Relaxed structures: RbSn2Cl5

In RbSn2Cl5, one Sn atom in 8 was replaced by Sb or Au. All runs used one cell of 32 atoms, in which the atoms and the lattice relaxed.

RbSn2Cl5 (Fmmm), relaxed in r2SCAN (VASP):
{"group": "Fmmm", "cell": {"a": 11.44, "b": 11.441, "c": 14.369}, "sites": [["Cl", "8e", 0.25, 0.25, 0], ["Cl", "16m", 0, 0.1681, 0.1311], ["Cl", "16n", 0.1681, 0, 0.3689], ["Rb", "8f", 0.25, 0.25, 0.25], ["Sn", "8g", 0.1783, 0, 0], ["Sn", "8h", 0, 0.1784, 0.5]]}

RbSn2Cl5 (Fmmm), relaxed in PBEsol (VASP):
{"group": "Fmmm", "cell": {"a": 11.121, "b": 11.124, "c": 14.349}, "sites": [["Cl", "8e", 0.25, 0.25, 0], ["Cl", "16m", 0, 0.1641, 0.1294], ["Cl", "16n", 0.1641, 0, 0.3706], ["Rb", "8f", 0.25, 0.25, 0.25], ["Sn", "8g", 0.1688, 0, 0], ["Sn", "8h", 0, 0.1689, 0.5]]}

Sb substituting for Sn in RbSn2Cl5 (Fmmm), 1 in 8, spin-polarized, relaxed in r2SCAN (VASP):
{"group": "Cmm2", "cell": {"a": 11.789, "b": 14.222, "c": 11.515}, "sites": [["Cl", "4d", 0.2298, 0.5, 0.4983], ["Cl", "4d", 0.2449, 0, 0.9915], ["Cl", "4e", 0, 0.1264, 0.5645], ["Cl", "4e", 0, 0.1316, 0.9159], ["Cl", "4e", 0, 0.3656, 0.4179], ["Cl", "4e", 0, 0.3689, 0.0801], ["Cl", "8f", 0.168, 0.3664, 0.7526], ["Cl", "8f", 0.1705, 0.1315, 0.2499], ["Rb", "4c", 0.25, 0.25, 0.0035], ["Rb", "4c", 0.25, 0.25, 0.4989], ["Sb", "2a", 0, 0, 0.4206], ["Sn", "2a", 0, 0, 0.0675], ["Sn", "2b", 0, 0.5, 0.5707], ["Sn", "2b", 0, 0.5, 0.9306], ["Sn", "4d", 0.1793, 0.5, 0.2672], ["Sn", "4d", 0.1868, 0, 0.7624]]}

Sb substituting for Sn in RbSn2Cl5 (Fmmm), 1 in 8, spin-polarized, relaxed in PBEsol (VASP):
{"group": "Cmm2", "cell": {"a": 11.381, "b": 14.234, "c": 11.133}, "sites": [["Cl", "4d", 0.2345, 0.5, 0.5029], ["Cl", "4d", 0.2474, 0, 0.9968], ["Cl", "4e", 0, 0.1253, 0.5702], ["Cl", "4e", 0, 0.1294, 0.9098], ["Cl", "4e", 0, 0.3689, 0.4129], ["Cl", "4e", 0, 0.3709, 0.0866], ["Cl", "8f", 0.164, 0.3674, 0.7538], ["Cl", "8f", 0.1644, 0.1304, 0.2491], ["Rb", "4c", 0.25, 0.25, 0.0029], ["Rb", "4c", 0.25, 0.25, 0.4973], ["Sb", "2a", 0, 0, 0.4157], ["Sn", "2a", 0, 0, 0.076], ["Sn", "2b", 0, 0.5, 0.5809], ["Sn", "2b", 0, 0.5, 0.9226], ["Sn", "4d", 0.172, 0.5, 0.2604], ["Sn", "4d", 0.1788, 0, 0.7568]]}

Au substituting for Sn in RbSn2Cl5 (Fmmm), 1 in 8, spin-polarized, relaxed in r2SCAN (VASP):
{"group": "Cmm2", "cell": {"a": 11.499, "b": 14.329, "c": 11.607}, "sites": [["Au", "2a", 0, 0, 0.6007], ["Cl", "4d", 0.2397, 0.5, 0.4802], ["Cl", "4d", 0.2476, 0.5, 0.9863], ["Cl", "4e", 0, 0.1248, 0.916], ["Cl", "4e", 0, 0.1603, 0.5896], ["Cl", "4e", 0, 0.3666, 0.4063], ["Cl", "4e", 0, 0.3679, 0.0693], ["Cl", "8f", 0.162, 0.1287, 0.2333], ["Cl", "8f", 0.1822, 0.3696, 0.7422], ["Rb", "4c", 0.25, 0.25, 0.484], ["Rb", "4c", 0.25, 0.25, 0.9947], ["Sn", "2a", 0, 0, 0.0969], ["Sn", "2b", 0, 0.5, 0.5554], ["Sn", "2b", 0, 0.5, 0.924], ["Sn", "4d", 0.1754, 0, 0.7747], ["Sn", "4d", 0.1829, 0.5, 0.2594]]}

Au substituting for Sn in RbSn2Cl5 (Fmmm), 1 in 8, spin-polarized, relaxed in PBEsol (VASP) (doubtful):
{"group": "Cmm2", "cell": {"a": 11.148, "b": 14.281, "c": 11.369}, "sites": [["Au", "2a", 0, 0, 0.5934], ["Cl", "4d", 0.2429, 0.5, 0.4813], ["Cl", "4d", 0.2466, 0.5, 0.992], ["Cl", "4e", 0, 0.1228, 0.9057], ["Cl", "4e", 0, 0.1601, 0.5878], ["Cl", "4e", 0, 0.368, 0.4036], ["Cl", "4e", 0, 0.3685, 0.0746], ["Cl", "8f", 0.1601, 0.1277, 0.2322], ["Cl", "8f", 0.1728, 0.3713, 0.7432], ["Rb", "4c", 0.25, 0.25, 0.4834], ["Rb", "4c", 0.25, 0.25, 0.9932], ["Sn", "2a", 0, 0, 0.1092], ["Sn", "2b", 0, 0.5, 0.5649], ["Sn", "2b", 0, 0.5, 0.9188], ["Sn", "4d", 0.171, 0, 0.7769], ["Sn", "4d", 0.1729, 0.5, 0.2573]]}
